Relaxed point defects in SnIn4S6Se2 (Cm)

Each is one defect in a periodic cell, named by the atoms that it adds and removes. Nearby atoms may have rearranged, and its site needn't be the most stable one. Unless it was free, the lattice is the bulk crystal's, which may come from another functional.

One interstitial Ag atom (AgIn16S24Se8Sn4), relaxed in r2SCAN with the lattice free:
53
Lattice="4.4619 7.6659 -6.2901 -4.462 7.6659 6.2902 8.8828 22.9977 6.2601" pbc="T T T"
S 3.428 9.368 -4.523
In 5.577 13.208 -2.991
In 8.762 19.206 -3.025
In 2.149 7.619 -2.86
S 4.475 15.285 -1.653
S 4.544 11.434 -1.395
Se 7.824 21.123 -1.366
Se 1.169 5.634 -1.3
Se 1.17 9.604 -1.301
Se 1.189 13.302 -1.338
Sn 0.035 7.619 0.03
Sn 0.096 15.285 0.037
Sn 6.652 19.191 0.006
In 4.448 15.285 0.857
In 11.128 26.798 0.869
S 5.678 17.332 1.737
S 8.741 26.817 1.747
S -1.041 5.845 1.765
S 2.062 7.619 1.797
S -1.041 9.392 1.765
S 2.2 11.474 1.815
S -1.034 13.536 1.767
S 2.086 15.285 1.787
S 2.2 19.096 1.815
S 5.645 20.896 1.774
S 8.93 22.95 1.807
S 5.645 25.005 1.774
In 1.115 9.696 3.299
In 1.173 13.241 3.342
In 1.172 17.329 3.342
In 4.3 19.028 3.264
In 7.941 21.115 3.277
In 7.94 24.785 3.276
In -2.352 7.619 3.358
In 7.83 28.773 3.44
S 6.648 19.154 4.64
S 6.648 26.746 4.64
S 0.014 15.285 4.665
S 6.897 22.95 4.817
S 0.082 11.47 4.896
Se 3.362 17.113 4.925
Se 3.316 20.981 4.864
Se 3.316 24.92 4.865
S 6.776 30.616 4.928
Se -3.273 9.602 4.952
Ag 4.704 22.951 5.872
Sn 2.189 19.045 6.297
In -0.032 15.284 7.179
In 6.666 26.769 7.158
S 1.216 20.903 8.028
S 4.279 26.749 8.037
S 4.427 22.95 8.283
In 3.369 24.793 9.729
